Relaxed structures: YPt2Ge

Films of YPt2Ge were cut with (10-10) or (11-20) faces. Each has the bulk's composition, and bare surfaces. Indices refer to the conventional cell of the ordered crystal (P63/mmc). The in-plane lattice was held at the bulk's, and all atoms relaxed.

The (10-10) surface of YPt2Ge (P63/mmc), 15.0 Å film, relaxed in r2SCAN:
32
Lattice="4.3433 0 0 0 9.1165 0 0 0 26.7424" pbc="T T F"
Pt 0 5.414 6.633
Pt 0 8.261 6.633
Y 0 2.279 6.693
Ge 2.172 4.689 7.601
Ge 2.172 8.986 7.601
Pt 0 0.827 9.015
Pt 0 3.732 9.015
Y 0 6.837 9.038
Y 2.172 2.279 10.244
Pt 2.172 5.258 10.166
Pt 2.172 8.417 10.166
Ge 0 0.002 11.524
Ge 0 4.556 11.524
Pt 2.172 0.742 12.74
Pt 2.172 3.816 12.74
Y 2.172 6.837 12.693
Y 0 2.279 14.05
Pt 0 5.3 14.002
Pt 0 8.374 14.002
Ge 2.172 4.56 15.219
Ge 2.172 9.114 15.219
Y 0 6.837 16.499
Pt 0 0.7 16.576
Pt 0 3.858 16.576
Y 2.172 2.279 17.705
Pt 2.172 5.385 17.728
Pt 2.172 8.29 17.728
Ge 0 0.131 19.141
Ge 0 4.427 19.141
Y 2.172 6.837 20.049
Pt 2.172 0.856 20.109
Pt 2.172 3.702 20.109

The (10-10) surface of YPt2Ge (P63/mmc), 15.0 Å film, relaxed in PBEsol:
32
Lattice="4.3277 0 0 0 8.9914 0 0 0 26.7424" pbc="T T F"
Y 0 2.248 6.709
Pt 0 5.349 6.668
Pt 0 8.138 6.668
Ge 2.164 4.634 7.64
Ge 2.164 8.854 7.64
Pt 0 0.811 9.026
Pt 0 3.685 9.026
Y 0 6.744 9.066
Pt 2.164 5.199 10.193
Pt 2.164 8.289 10.193
Y 2.164 2.248 10.251
Ge 0 0.007 11.527
Ge 0 4.489 11.527
Pt 2.164 0.743 12.742
Pt 2.164 3.753 12.742
Y 2.164 6.744 12.703
Y 0 2.248 14.039
Pt 0 5.239 14.001
Pt 0 8.248 14.001
Ge 2.164 4.503 15.215
Ge 2.164 8.984 15.215
Pt 0 0.703 16.549
Pt 0 3.793 16.549
Y 0 6.744 16.492
Y 2.164 2.248 17.676
Pt 2.164 5.307 17.716
Pt 2.164 8.181 17.716
Ge 0 0.138 19.102
Ge 0 4.358 19.102
Y 2.164 6.744 20.033
Pt 2.164 0.854 20.075
Pt 2.164 3.642 20.075

The (11-20) surface of YPt2Ge (P63/mmc), 10.8 Å film, relaxed in r2SCAN:
40
Lattice="9.1165 0 0 0 7.5229 0 0 0 21.6555" pbc="T T F"
Y 6.837 1.254 6.509
Ge 0 3.761 6.546
Ge 4.558 3.761 6.546
Y 2.279 6.269 6.509
Pt 0.847 1.295 6.616
Pt 3.711 1.295 6.616
Pt 5.405 6.228 6.616
Pt 8.269 6.228 6.616
Ge 0 0 8.598
Ge 4.558 0 8.598
Y 2.279 2.529 8.688
Pt 5.345 2.513 8.66
Pt 8.33 2.513 8.66
Pt 0.787 5.01 8.66
Pt 3.771 5.01 8.66
Y 6.837 4.994 8.688
Y 6.837 1.192 10.828
Pt 0.732 1.259 10.828
Pt 3.826 1.259 10.828
Ge 0 3.761 10.828
Ge 4.558 3.761 10.828
Y 2.279 6.331 10.828
Pt 5.291 6.264 10.828
Pt 8.384 6.264 10.828
Y 2.279 2.529 12.967
Pt 5.345 2.513 12.996
Pt 8.33 2.513 12.996
Pt 0.787 5.01 12.996
Pt 3.771 5.01 12.996
Y 6.837 4.994 12.967
Ge 0 0 13.057
Ge 4.558 0 13.057
Pt 0.847 1.295 15.04
Pt 3.711 1.295 15.04
Pt 5.405 6.228 15.04
Pt 8.269 6.228 15.04
Y 6.837 1.254 15.147
Ge 0 3.761 15.109
Ge 4.558 3.761 15.109
Y 2.279 6.269 15.147

The (11-20) surface of YPt2Ge (P63/mmc), 10.8 Å film, relaxed in PBEsol:
40
Lattice="8.9914 0 0 0 7.4958 0 0 0 21.6555" pbc="T T F"
Y 6.744 1.246 6.516
Ge 0 3.748 6.549
Ge 4.496 3.748 6.549
Y 2.248 6.25 6.516
Pt 0.828 1.286 6.617
Pt 3.667 1.286 6.617
Pt 5.324 6.209 6.617
Pt 8.163 6.209 6.617
Ge 0 0 8.619
Ge 4.496 0 8.619
Y 2.248 2.516 8.685
Pt 5.274 2.502 8.671
Pt 8.214 2.502 8.671
Pt 0.778 4.994 8.671
Pt 3.718 4.994 8.671
Y 6.744 4.98 8.685
Y 6.744 1.196 10.828
Pt 0.736 1.253 10.828
Pt 3.759 1.253 10.828
Ge 0 3.748 10.828
Ge 4.496 3.748 10.828
Pt 5.232 6.243 10.828
Pt 8.255 6.243 10.828
Y 2.248 6.3 10.828
Ge 0 0 13.036
Ge 4.496 0 13.036
Y 2.248 2.516 12.971
Pt 5.274 2.502 12.985
Pt 8.214 2.502 12.985
Pt 0.778 4.994 12.985
Pt 3.718 4.994 12.985
Y 6.744 4.98 12.971
Pt 0.828 1.286 15.038
Pt 3.667 1.286 15.038
Pt 5.324 6.209 15.038
Pt 8.163 6.209 15.038
Y 6.744 1.246 15.14
Ge 0 3.748 15.106
Ge 4.496 3.748 15.106
Y 2.248 6.25 15.14
